Relaxed structures: Ba2MgS2Cl2

In Ba2MgS2Cl2, every S atom was replaced by Se or Te. Each began in the structure of Ba2MgS2Cl2, and the atoms and the lattice relaxed within its symmetry.

Ba2MgS2Cl2 (I4/mmm), relaxed in BLYP (our DFT code):
{"group": "I4/mmm", "cell": {"a": 5.048, "c": 16.364}, "sites": [["Ba", "4e", 0, 0, 0.3765], ["Cl", "4e", 0, 0, 0.181], ["Mg", "2a", 0, 0, 0], ["S", "4c", 0, 0.5, 0]]}

Ba2MgS2Cl2 (I4/mmm), relaxed in r2SCAN+rVV10+SOC (our DFT code):
{"group": "I4/mmm", "cell": {"a": 4.92, "c": 15.853}, "sites": [["Ba", "4e", 0, 0, 0.3755], ["Cl", "4e", 0, 0, 0.1782], ["Mg", "2a", 0, 0, 0], ["S", "4c", 0, 0.5, 0]]}

Ba2MgSe2Cl2 (I4/mmm), unstable to distortion according to a learned potential, relaxed in PBEsol (VASP):
{"group": "I4/mmm", "cell": {"a": 5.151, "c": 15.607}, "sites": [["Ba", "4e", 0, 0, 0.3733], ["Cl", "4e", 0, 0, 0.1784], ["Mg", "2a", 0, 0, 0], ["Se", "4c", 0, 0.5, 0]]}

Ba2MgSe2Cl2 (I4/mmm), unstable to distortion according to a learned potential, relaxed in BLYP (our DFT code):
{"group": "I4/mmm", "cell": {"a": 5.307, "c": 16.333}, "sites": [["Ba", "4e", 0, 0, 0.3737], ["Cl", "4e", 0, 0, 0.1823], ["Mg", "2a", 0, 0, 0], ["Se", "4c", 0, 0.5, 0]]}

Ba2MgSe2Cl2 (I4/mmm), unstable to distortion according to a learned potential, relaxed in r2SCAN+rVV10+SOC (our DFT code):
{"group": "I4/mmm", "cell": {"a": 5.154, "c": 15.841}, "sites": [["Ba", "4e", 0, 0, 0.3729], ["Cl", "4e", 0, 0, 0.1785], ["Mg", "2a", 0, 0, 0], ["Se", "4c", 0, 0.5, 0]]}

Ba2MgTe2Cl2 (I4/mmm), unstable to distortion according to a learned potential, relaxed in PBEsol (VASP):
{"group": "I4/mmm", "cell": {"a": 5.643, "c": 15.392}, "sites": [["Ba", "4e", 0, 0, 0.3697], ["Cl", "4e", 0, 0, 0.1777], ["Mg", "2a", 0, 0, 0], ["Te", "4c", 0, 0.5, 0]]}

Ba2MgTe2Cl2 (I4/mmm), unstable to distortion according to a learned potential, relaxed in BLYP (our DFT code):
{"group": "I4/mmm", "cell": {"a": 5.822, "c": 16.12}, "sites": [["Ba", "4e", 0, 0, 0.37], ["Cl", "4e", 0, 0, 0.1825], ["Mg", "2a", 0, 0, 0], ["Te", "4c", 0, 0.5, 0]]}

Ba2MgTe2Cl2 (I4/mmm), unstable to distortion according to a learned potential, relaxed in r2SCAN+rVV10+SOC (our DFT code):
{"group": "I4/mmm", "cell": {"a": 5.649, "c": 15.637}, "sites": [["Ba", "4e", 0, 0, 0.3691], ["Cl", "4e", 0, 0, 0.1777], ["Mg", "2a", 0, 0, 0], ["Te", "4c", 0, 0.5, 0]]}

Ba2MgSe2Cl2 (I4/mmm), held on the lattice of Ba2MgS2Cl2, relaxed in r2SCAN (our DFT code):
{"group": "I4/mmm", "cell": {"a": 4.949, "c": 15.954}, "sites": [["Ba", "4e", 0, 0, 0.3711], ["Cl", "4e", 0, 0, 0.1789], ["Mg", "2a", 0, 0, 0], ["Se", "4c", 0, 0.5, 0]]}

Ba2MgSe2Cl2 (I4/mmm), held on the lattice of Ba2MgS2Cl2, relaxed in PBEsol (VASP):
{"group": "I4/mmm", "cell": {"a": 4.906, "c": 15.636}, "sites": [["Ba", "4e", 0, 0, 0.3709], ["Cl", "4e", 0, 0, 0.178], ["Mg", "2a", 0, 0, 0], ["Se", "4c", 0, 0.5, 0]]}

Ba2MgSe2Cl2 (I4/mmm), held on the lattice of Ba2MgS2Cl2, relaxed in BLYP (our DFT code):
{"group": "I4/mmm", "cell": {"a": 5.049, "c": 16.363}, "sites": [["Ba", "4e", 0, 0, 0.3716], ["Cl", "4e", 0, 0, 0.1817], ["Mg", "2a", 0, 0, 0], ["Se", "4c", 0, 0.5, 0]]}

Ba2MgSe2Cl2 (I4/mmm), held on the lattice of Ba2MgS2Cl2, relaxed in r2SCAN+rVV10+SOC (our DFT code):
{"group": "I4/mmm", "cell": {"a": 4.921, "c": 15.853}, "sites": [["Ba", "4e", 0, 0, 0.3707], ["Cl", "4e", 0, 0, 0.1784], ["Mg", "2a", 0, 0, 0], ["Se", "4c", 0, 0.5, 0]]}
